Relaxed structures from a DFT study of the gas-phase silylation TiF4 + Si2H6 → Ti(SiH3)F3 + SiH3F

They can include metastable forms and fragments. Learned potentials proposed many of the starting structures.

A free molecule (3 F, 3 H, 1 Si and 1 Ti atoms, singlet), relaxed in ωB97X-D3(BJ):
8
pbc="F F F"
Ti -0.559 -1.144 0.302
F -1.692 -0.712 1.565
F -1.29 -1.631 -1.212
F 0.796 -2.122 0.824
Si 0.528 1.078 -0.283
H 1.219 1.625 0.915
H -0.517 2.036 -0.735
H 1.517 0.87 -1.375
